Relaxed structures: MgAg2SnSe4

In MgAg2SnSe4, every Sn atom was replaced by Ge, Zr or Pb. Each began in the structure of MgAg2SnSe4, and the atoms and the lattice relaxed within its symmetry.

MgAg2SnSe4 (I-42m), relaxed in CAM-B3LYP (our DFT code):
{"group": "I-42m", "cell": {"a": 5.963, "c": 12.551}, "sites": [["Ag", "4d", 0, 0.5, 0.25], ["Mg", "2a", 0, 0, 0], ["Se", "8i", 0.2459, 0.2459, 0.6177], ["Sn", "2b", 0, 0, 0.5]]}

MgAg2SnSe4 (I-42m), relaxed in LDA (CP2K):
{"group": "I-42m", "cell": {"a": 5.909, "c": 11.994}, "sites": [["Ag", "4d", 0, 0.5, 0.25], ["Mg", "2a", 0, 0, 0], ["Se", "8i", 0.2457, 0.2457, 0.6251], ["Sn", "2b", 0, 0, 0.5]]}

MgAg2GeSe4 (I-42m), relaxed in LDA (CP2K):
{"group": "I-42m", "cell": {"a": 5.81, "c": 11.743}, "sites": [["Ag", "4d", 0, 0.5, 0.25], ["Ge", "2b", 0, 0, 0.5], ["Mg", "2a", 0, 0, 0], ["Se", "8i", 0.2323, 0.2323, 0.62]]}

MgAg2ZrSe4 (I-42m), relaxed in PBEsol (our DFT code):
{"group": "I-42m", "cell": {"a": 6.014, "c": 11.737}, "sites": [["Ag", "4d", 0, 0.5, 0.25], ["Mg", "2a", 0, 0, 0], ["Se", "8i", 0.2465, 0.2465, 0.6217], ["Zr", "2b", 0, 0, 0.5]]}

MgAg2ZrSe4 (I-42m), relaxed in HSE06 (our DFT code):
{"group": "I-42m", "cell": {"a": 6.036, "c": 12.159}, "sites": [["Ag", "4d", 0, 0.5, 0.25], ["Mg", "2a", 0, 0, 0], ["Se", "8i", 0.2462, 0.2462, 0.6177], ["Zr", "2b", 0, 0, 0.5]]}

MgAg2ZrSe4 (I-42m), relaxed in CAM-B3LYP (our DFT code):
{"group": "I-42m", "cell": {"a": 6.048, "c": 12.292}, "sites": [["Ag", "4d", 0, 0.5, 0.25], ["Mg", "2a", 0, 0, 0], ["Se", "8i", 0.2465, 0.2465, 0.6159], ["Zr", "2b", 0, 0, 0.5]]}

MgAg2ZrSe4 (I-42m), relaxed in LDA (CP2K):
{"group": "I-42m", "cell": {"a": 5.981, "c": 11.63}, "sites": [["Ag", "4d", 0, 0.5, 0.25], ["Mg", "2a", 0, 0, 0], ["Se", "8i", 0.2456, 0.2456, 0.6229], ["Zr", "2b", 0, 0, 0.5]]}

MgAg2PbSe4 (I-42m), relaxed in PBEsol (our DFT code):
{"group": "I-42m", "cell": {"a": 6.031, "c": 12.099}, "sites": [["Ag", "4d", 0, 0.5, 0.25], ["Mg", "2a", 0, 0, 0], ["Pb", "2b", 0, 0, 0.5], ["Se", "8i", 0.2432, 0.2432, 0.1295]]}

MgAg2PbSe4 (I-42m), relaxed in HSE06 (our DFT code):
{"group": "I-42m", "cell": {"a": 6.024, "c": 12.495}, "sites": [["Ag", "4d", 0, 0.5, 0.25], ["Mg", "2a", 0, 0, 0], ["Pb", "2b", 0, 0, 0.5], ["Se", "8i", 0.2466, 0.2466, 0.1234]]}

MgAg2PbSe4 (I-42m), relaxed in LDA (CP2K):
{"group": "I-42m", "cell": {"a": 5.973, "c": 11.991}, "sites": [["Ag", "4d", 0, 0.5, 0.25], ["Mg", "2a", 0, 0, 0], ["Pb", "2b", 0, 0, 0.5], ["Se", "8i", 0.2472, 0.2472, 0.1288]]}

MgAg2GeSe4 (I-42m), held on the lattice of MgAg2SnSe4, relaxed in r2SCAN (our DFT code):
{"group": "I-42m", "cell": {"a": 5.94, "c": 12.434}, "sites": [["Ag", "4d", 0, 0.5, 0.25], ["Ge", "2b", 0, 0, 0.5], ["Mg", "2a", 0, 0, 0], ["Se", "8i", 0.2314, 0.2314, 0.6149]]}

MgAg2GeSe4 (I-42m), held on the lattice of MgAg2SnSe4, relaxed in PBEsol (our DFT code):
{"group": "I-42m", "cell": {"a": 5.943, "c": 12.119}, "sites": [["Ag", "4d", 0, 0.5, 0.25], ["Ge", "2b", 0, 0, 0.5], ["Mg", "2a", 0, 0, 0], ["Se", "8i", 0.232, 0.232, 0.6188]]}

MgAg2GeSe4 (I-42m), held on the lattice of MgAg2SnSe4, relaxed in HSE06 (our DFT code):
{"group": "I-42m", "cell": {"a": 5.952, "c": 12.478}, "sites": [["Ag", "4d", 0, 0.5, 0.25], ["Ge", "2b", 0, 0, 0.5], ["Mg", "2a", 0, 0, 0], ["Se", "8i", 0.2306, 0.2306, 0.6137]]}

MgAg2GeSe4 (I-42m), held on the lattice of MgAg2SnSe4, relaxed in LDA (CP2K):
{"group": "I-42m", "cell": {"a": 5.909, "c": 11.995}, "sites": [["Ag", "4d", 0, 0.5, 0.25], ["Ge", "2b", 0, 0, 0.5], ["Mg", "2a", 0, 0, 0], ["Se", "8i", 0.2306, 0.2306, 0.6199]]}
